Relaxed structures from a DFT study of the reaction O-H* + (O)2WF4* → (O)3WF3* + HF (later ligand exchange; following O-H* + WF6 → O-WF5* + HF and then O-H* + O-WF5* → (O)2WF4* + HF; the grafted W is bonded to two O of the surface) on amorphous SiO2 with 4.1 OH per nm²

They can include metastable forms and reference structures, such as a clean host or a free molecule. Learned potentials proposed many of the starting structures, and made any amorphous part.

A slab (F3H9O60Si29W), relaxed in r2SCAN+rVV10 with the first 34 atoms held:
102
Lattice="12.0481 0 0 -0.1842 12.0409 0 0 0 25" pbc="T T F"
H 6.495 8.504 6
H 1.397 2.37 6.221
H 5.891 4.253 6.189
H 11.44 11.547 6.235
O 0.269 11.591 6.618
O 0.771 2.226 6.933
O 8.161 3.645 7.092
H 10.633 4.226 7.212
Si 6.606 3.958 7.436
Si 6.571 8.685 7.449
Si 0.771 0.764 7.654
O 7.192 10.182 7.744
H 2.94 4.14 7.884
Si 9.444 3.98 8.027
O 5.941 2.668 8.148
O 7.549 7.546 8.092
O 5.076 8.57 8.086
O 2.237 0.405 8.21
O 6.488 5.182 8.481
O 9.145 0.083 8.704
O 11.695 0.874 8.784
O 9.067 5.368 8.81
O 3.884 10.753 8.875
O 9.703 2.679 8.951
Si 7.654 6.183 8.968
Si 7.948 10.878 9.001
Si 3.326 0.06 9.347
Si 10.2 1.178 9.301
Si 4.285 9.267 9.312
O 8.806 9.659 9.647
O 2.968 8.441 9.835
O 6.863 11.426 10.101
O 5.329 9.28 10.562
O 2.308 11.819 10.685
Si 2.982 4.304 9.327
O 2.956 5.896 9.485
O 4.463 1.17 9.654
Si 5.335 2.53 9.653
O 4.356 3.76 9.975
O 1.775 3.581 10.13
O 7.354 6.432 10.532
Si 2.83 7.036 10.591
O 6.49 2.65 10.79
O 10.334 1.111 10.888
O 1.384 6.853 11.311
Si 9.142 9.508 11.252
O 11.716 3.323 11.54
O 4.122 7.034 11.585
O 10.564 10.139 11.64
O 8.998 3.235 11.666
Si 1.29 3.339 11.661
Si 7.051 11.53 11.706
Si 10.409 2.43 11.825
O 9.008 7.988 11.764
Si 4.999 8.375 11.927
O 7.927 0.903 12.024
Si 7.584 2.48 11.962
Si 7.719 7.017 11.989
Si 1.996 0.31 12.127
O 8.073 10.358 12.128
O 1.955 1.946 12.2
O 0.297 11.873 12.362
O 6.425 7.869 12.52
O 1.718 4.622 12.591
O 5.792 11.408 12.707
Si 1.176 6.152 12.767
O 4.042 9.251 12.896
Si 11.398 10.703 12.904
O 8.14 5.84 13.018
O 2.728 11.605 13.235
O 10.572 1.851 13.291
O 11.727 6.127 13.418
O 0.207 9.42 13.382
O 7.116 2.867 13.472
O 1.918 7.229 13.748
Si 3.367 10.289 13.952
O 10.485 11.398 14.105
H 7.847 10.336 14.33
Si 1.132 8.527 14.376
Si 5.872 11.393 14.367
Si 10.169 0.871 14.473
Si 8.666 5.568 14.536
F 0.285 3.37 14.642
O 8.59 0.96 14.757
Si 7.28 1.924 14.803
O 9.633 4.191 14.755
O 6.057 0.889 14.865
Si 11.275 6.587 14.934
O 9.679 6.802 14.892
O 2.276 9.529 14.886
O 7.082 10.473 14.894
O 4.51 10.784 14.952
O 0.064 7.885 15.423
O 7.45 5.541 15.567
O 10.788 1.7 15.751
W 11.007 3.576 15.938
H 7.134 4.667 15.852
O 11.552 5.375 15.995
O 7.241 2.891 16.102
H 7.956 2.86 16.749
F 0.13 3.321 17.335
F 9.684 3.614 17.278

A slab (F3H9O60Si29W), relaxed in r2SCAN+rVV10 with the first 34 atoms held:
102
Lattice="12.0481 0 0 -0.1842 12.0409 0 0 0 25" pbc="T T F"
H 6.495 8.504 6
H 1.397 2.37 6.221
H 5.891 4.253 6.189
H 11.44 11.547 6.235
O 0.269 11.591 6.618
O 0.771 2.226 6.933
O 8.161 3.645 7.092
H 10.633 4.226 7.212
Si 6.606 3.958 7.436
Si 6.571 8.685 7.449
Si 0.771 0.764 7.654
O 7.192 10.182 7.744
H 2.94 4.14 7.884
Si 9.444 3.98 8.027
O 5.941 2.668 8.148
O 7.549 7.546 8.092
O 5.076 8.57 8.086
O 2.237 0.405 8.21
O 6.488 5.182 8.481
O 9.145 0.083 8.704
O 11.695 0.874 8.784
O 9.067 5.368 8.81
O 3.884 10.753 8.875
O 9.703 2.679 8.951
Si 7.654 6.183 8.968
Si 7.948 10.878 9.001
Si 3.326 0.06 9.347
Si 10.2 1.178 9.301
Si 4.285 9.267 9.312
O 8.806 9.659 9.647
O 2.968 8.441 9.835
O 6.863 11.426 10.101
O 5.329 9.28 10.562
O 2.308 11.819 10.685
Si 2.979 4.303 9.326
O 2.954 5.895 9.48
O 4.462 1.17 9.655
Si 5.336 2.531 9.655
O 4.353 3.76 9.974
O 1.771 3.584 10.131
O 7.353 6.431 10.534
Si 2.829 7.034 10.587
O 6.489 2.661 10.79
O 10.34 1.116 10.888
O 1.384 6.855 11.307
Si 9.146 9.514 11.252
O 11.715 3.327 11.546
O 4.122 7.03 11.582
O 10.571 10.138 11.641
O 8.998 3.242 11.665
Si 1.289 3.341 11.663
Si 7.055 11.53 11.708
Si 10.407 2.433 11.827
O 9.007 7.99 11.764
Si 4.992 8.378 11.922
O 7.929 0.907 12.002
Si 7.584 2.481 11.963
Si 7.715 7.029 11.985
Si 1.998 0.312 12.128
O 8.081 10.363 12.123
O 1.957 1.948 12.199
O 0.302 11.874 12.37
O 6.413 7.864 12.528
O 1.723 4.625 12.59
O 5.804 11.401 12.718
Si 1.179 6.154 12.763
O 4.029 9.248 12.886
Si 11.397 10.708 12.91
O 8.111 5.859 13.041
O 2.736 11.611 13.235
O 10.564 1.852 13.293
O 11.73 6.136 13.412
O 0.204 9.423 13.39
O 7.119 2.863 13.472
O 1.922 7.231 13.745
Si 3.37 10.291 13.947
O 10.484 11.403 14.112
Si 1.136 8.53 14.374
Si 5.881 11.387 14.38
Si 10.14 0.874 14.468
Si 8.708 5.564 14.522
F 0.247 3.368 14.616
H 7.954 10.569 14.617
O 8.556 0.908 14.707
Si 7.27 1.928 14.822
O 9.611 4.195 14.785
O 6.051 0.88 14.869
Si 11.3 6.582 14.939
O 9.7 6.804 14.896
O 2.28 9.531 14.884
O 7.056 10.426 14.922
O 4.521 10.754 14.949
O 0.079 7.885 15.43
H 6.734 6.036 15.51
O 7.488 5.446 15.589
O 10.724 1.718 15.758
W 11.018 3.57 15.972
O 11.582 5.37 15.986
H 7.304 3.759 16.127
O 7.299 2.79 16.159
F 0.251 3.258 17.254
F 9.832 3.748 17.375

A slab (F3H9O60Si29W), relaxed in r2SCAN+rVV10 with the first 34 atoms held:
102
Lattice="12.0481 0 0 -0.1842 12.0409 0 0 0 25" pbc="T T F"
H 6.495 8.504 6
H 1.397 2.37 6.221
H 5.891 4.253 6.189
H 11.44 11.547 6.235
O 0.269 11.591 6.618
O 0.771 2.226 6.933
O 8.161 3.645 7.092
H 10.633 4.226 7.212
Si 6.606 3.958 7.436
Si 6.571 8.685 7.449
Si 0.771 0.764 7.654
O 7.192 10.182 7.744
H 2.94 4.14 7.884
Si 9.444 3.98 8.027
O 5.941 2.668 8.148
O 7.549 7.546 8.092
O 5.076 8.57 8.086
O 2.237 0.405 8.21
O 6.488 5.182 8.481
O 9.145 0.083 8.704
O 11.695 0.874 8.784
O 9.067 5.368 8.81
O 3.884 10.753 8.875
O 9.703 2.679 8.951
Si 7.654 6.183 8.968
Si 7.948 10.878 9.001
Si 3.326 0.06 9.347
Si 10.2 1.178 9.301
Si 4.285 9.267 9.312
O 8.806 9.659 9.647
O 2.968 8.441 9.835
O 6.863 11.426 10.101
O 5.329 9.28 10.562
O 2.308 11.819 10.685
Si 2.98 4.303 9.326
O 2.956 5.896 9.48
O 4.462 1.17 9.655
Si 5.336 2.531 9.655
O 4.353 3.76 9.974
O 1.771 3.585 10.131
O 7.354 6.431 10.535
Si 2.83 7.034 10.586
O 6.489 2.661 10.79
O 10.34 1.116 10.888
O 1.384 6.854 11.307
Si 9.146 9.513 11.253
O 11.715 3.327 11.546
O 4.122 7.03 11.582
O 10.571 10.138 11.642
O 8.997 3.242 11.664
Si 1.289 3.341 11.663
Si 7.056 11.529 11.708
Si 10.407 2.434 11.826
O 9.007 7.989 11.764
Si 4.992 8.377 11.922
O 7.929 0.907 12.002
Si 7.584 2.481 11.963
Si 7.715 7.029 11.986
Si 1.998 0.312 12.128
O 8.08 10.362 12.122
O 1.957 1.948 12.199
O 0.301 11.875 12.37
O 6.414 7.865 12.528
O 1.723 4.625 12.59
O 5.804 11.401 12.719
Si 1.179 6.154 12.763
O 4.028 9.248 12.885
Si 11.396 10.708 12.91
O 8.111 5.859 13.042
O 2.736 11.611 13.235
O 10.563 1.853 13.293
O 11.73 6.136 13.411
O 0.203 9.423 13.39
O 7.121 2.863 13.472
O 1.923 7.232 13.744
Si 3.37 10.291 13.946
O 10.484 11.403 14.112
Si 1.137 8.531 14.374
Si 5.881 11.388 14.381
Si 10.139 0.875 14.467
Si 8.708 5.565 14.523
F 0.247 3.368 14.617
H 7.959 10.594 14.649
O 8.556 0.906 14.708
Si 7.27 1.928 14.822
O 9.611 4.195 14.783
O 6.05 0.881 14.869
Si 11.3 6.583 14.938
O 9.7 6.806 14.894
O 2.28 9.531 14.883
O 7.055 10.428 14.926
O 4.521 10.753 14.948
O 0.08 7.884 15.429
O 7.492 5.446 15.594
H 6.763 6.07 15.555
O 10.723 1.719 15.758
W 11.017 3.57 15.971
O 11.581 5.371 15.985
H 7.303 3.759 16.128
O 7.301 2.79 16.159
F 0.248 3.259 17.255
F 9.831 3.75 17.374

A slab (F3H9O60Si29W), relaxed in r2SCAN+rVV10 with the first 34 atoms held:
102
Lattice="12.0481 0 0 -0.1842 12.0409 0 0 0 25" pbc="T T F"
H 6.495 8.504 6
H 1.397 2.37 6.221
H 5.891 4.253 6.189
H 11.44 11.547 6.236
O 0.269 11.59 6.618
O 0.771 2.226 6.933
O 8.161 3.645 7.092
H 10.634 4.226 7.212
Si 6.606 3.958 7.436
Si 6.571 8.685 7.449
Si 0.771 0.764 7.654
O 7.192 10.182 7.744
H 2.94 4.14 7.884
Si 9.444 3.98 8.027
O 5.941 2.668 8.148
O 7.549 7.546 8.092
O 5.076 8.57 8.086
O 2.237 0.405 8.21
O 6.488 5.182 8.481
O 9.145 0.083 8.704
O 11.695 0.874 8.784
O 9.067 5.368 8.81
O 3.884 10.753 8.875
O 9.703 2.679 8.951
Si 7.654 6.183 8.968
Si 7.948 10.878 9
Si 3.326 0.06 9.346
Si 10.2 1.178 9.301
Si 4.285 9.267 9.312
O 8.806 9.659 9.647
O 2.968 8.441 9.835
O 6.863 11.426 10.101
O 5.329 9.28 10.562
O 2.308 11.819 10.685
Si 2.982 4.305 9.326
O 2.956 5.896 9.484
O 4.462 1.17 9.655
Si 5.335 2.53 9.654
O 4.355 3.76 9.975
O 1.775 3.583 10.13
O 7.356 6.432 10.532
Si 2.831 7.036 10.591
O 6.489 2.653 10.791
O 10.336 1.112 10.888
O 1.385 6.852 11.311
Si 9.145 9.509 11.251
O 11.717 3.324 11.541
O 4.122 7.033 11.585
O 10.57 10.137 11.636
O 8.998 3.237 11.661
Si 1.291 3.34 11.662
Si 7.054 11.529 11.706
Si 10.409 2.432 11.823
O 9.01 7.988 11.763
Si 5 8.375 11.927
O 7.927 0.905 12.022
Si 7.586 2.481 11.959
Si 7.721 7.019 11.989
Si 1.998 0.31 12.127
O 8.081 10.363 12.126
O 1.956 1.946 12.2
O 0.299 11.875 12.366
O 6.425 7.869 12.519
O 1.719 4.622 12.593
O 5.798 11.405 12.711
Si 1.177 6.152 12.768
O 4.041 9.251 12.895
Si 11.399 10.703 12.902
O 8.142 5.842 13.019
O 2.731 11.605 13.234
O 10.568 1.855 13.291
O 11.729 6.127 13.419
O 0.207 9.421 13.385
O 7.124 2.868 13.472
O 1.919 7.23 13.748
Si 3.369 10.289 13.951
O 10.482 11.398 14.102
Si 1.134 8.527 14.376
Si 5.874 11.393 14.371
Si 10.169 0.872 14.471
Si 8.668 5.571 14.537
H 7.908 10.443 14.454
F 0.285 3.367 14.642
O 8.588 0.948 14.755
Si 7.282 1.923 14.802
O 9.635 4.193 14.756
O 6.056 0.893 14.859
Si 11.277 6.588 14.935
O 9.682 6.803 14.894
O 2.278 9.529 14.886
O 7.066 10.46 14.914
O 4.512 10.78 14.952
O 0.067 7.885 15.425
O 7.452 5.544 15.569
O 10.784 1.7 15.75
W 11.008 3.577 15.937
H 7.133 4.67 15.851
O 11.555 5.375 15.995
O 7.248 2.887 16.102
H 7.966 2.863 16.745
F 0.132 3.319 17.333
F 9.687 3.615 17.28

A slab (F3H9O60Si29W), relaxed in r2SCAN+rVV10 with the first 34 atoms held:
102
Lattice="12.0481 0 0 -0.1842 12.0409 0 0 0 25" pbc="T T F"
H 6.495 8.504 6
H 1.397 2.37 6.221
H 5.891 4.253 6.189
H 11.44 11.547 6.236
O 0.269 11.59 6.618
O 0.771 2.226 6.933
O 8.161 3.645 7.092
H 10.634 4.226 7.212
Si 6.606 3.958 7.436
Si 6.571 8.685 7.449
Si 0.771 0.764 7.654
O 7.192 10.182 7.744
H 2.94 4.14 7.884
Si 9.444 3.98 8.027
O 5.941 2.668 8.148
O 7.549 7.546 8.092
O 5.076 8.57 8.086
O 2.237 0.405 8.21
O 6.488 5.182 8.481
O 9.145 0.083 8.704
O 11.695 0.874 8.784
O 9.067 5.368 8.81
O 3.884 10.753 8.875
O 9.703 2.679 8.951
Si 7.654 6.183 8.968
Si 7.948 10.878 9
Si 3.326 0.06 9.346
Si 10.2 1.178 9.301
Si 4.285 9.267 9.312
O 8.806 9.659 9.647
O 2.968 8.441 9.835
O 6.863 11.426 10.101
O 5.329 9.28 10.562
O 2.308 11.819 10.685
Si 2.982 4.304 9.327
O 2.957 5.896 9.485
O 4.463 1.169 9.655
Si 5.335 2.53 9.654
O 4.356 3.76 9.975
O 1.775 3.582 10.13
O 7.355 6.432 10.532
Si 2.831 7.036 10.591
O 6.49 2.649 10.79
O 10.335 1.111 10.888
O 1.384 6.852 11.311
Si 9.142 9.508 11.252
O 11.716 3.323 11.539
O 4.122 7.034 11.586
O 10.564 10.138 11.639
O 8.998 3.235 11.666
Si 1.29 3.339 11.661
Si 7.051 11.531 11.706
Si 10.409 2.43 11.825
O 9.008 7.988 11.764
Si 4.998 8.376 11.927
O 7.927 0.903 12.025
Si 7.584 2.48 11.962
Si 7.719 7.017 11.989
Si 1.996 0.31 12.127
O 8.073 10.358 12.128
O 1.955 1.946 12.2
O 0.297 11.874 12.361
O 6.425 7.87 12.521
O 1.717 4.622 12.591
O 5.791 11.408 12.705
Si 1.175 6.152 12.767
O 4.041 9.251 12.896
Si 11.398 10.704 12.903
O 8.139 5.84 13.019
O 2.727 11.604 13.234
O 10.572 1.852 13.291
O 11.727 6.128 13.418
O 0.207 9.422 13.382
O 7.116 2.867 13.472
O 1.917 7.23 13.747
Si 3.367 10.289 13.952
O 10.485 11.399 14.104
H 7.841 10.327 14.322
Si 1.132 8.528 14.375
Si 5.872 11.393 14.365
Si 10.169 0.871 14.473
Si 8.666 5.569 14.536
F 0.286 3.371 14.643
O 8.591 0.962 14.759
Si 7.28 1.924 14.804
O 9.634 4.191 14.755
O 6.059 0.888 14.864
Si 11.274 6.588 14.934
O 9.679 6.803 14.892
O 2.276 9.529 14.886
O 7.08 10.47 14.89
O 4.509 10.785 14.952
O 0.063 7.886 15.423
O 7.451 5.541 15.568
O 10.79 1.701 15.751
H 7.131 4.667 15.849
W 11.008 3.577 15.938
O 11.551 5.376 15.995
O 7.239 2.891 16.103
H 7.958 2.87 16.746
F 0.13 3.323 17.336
F 9.684 3.614 17.278
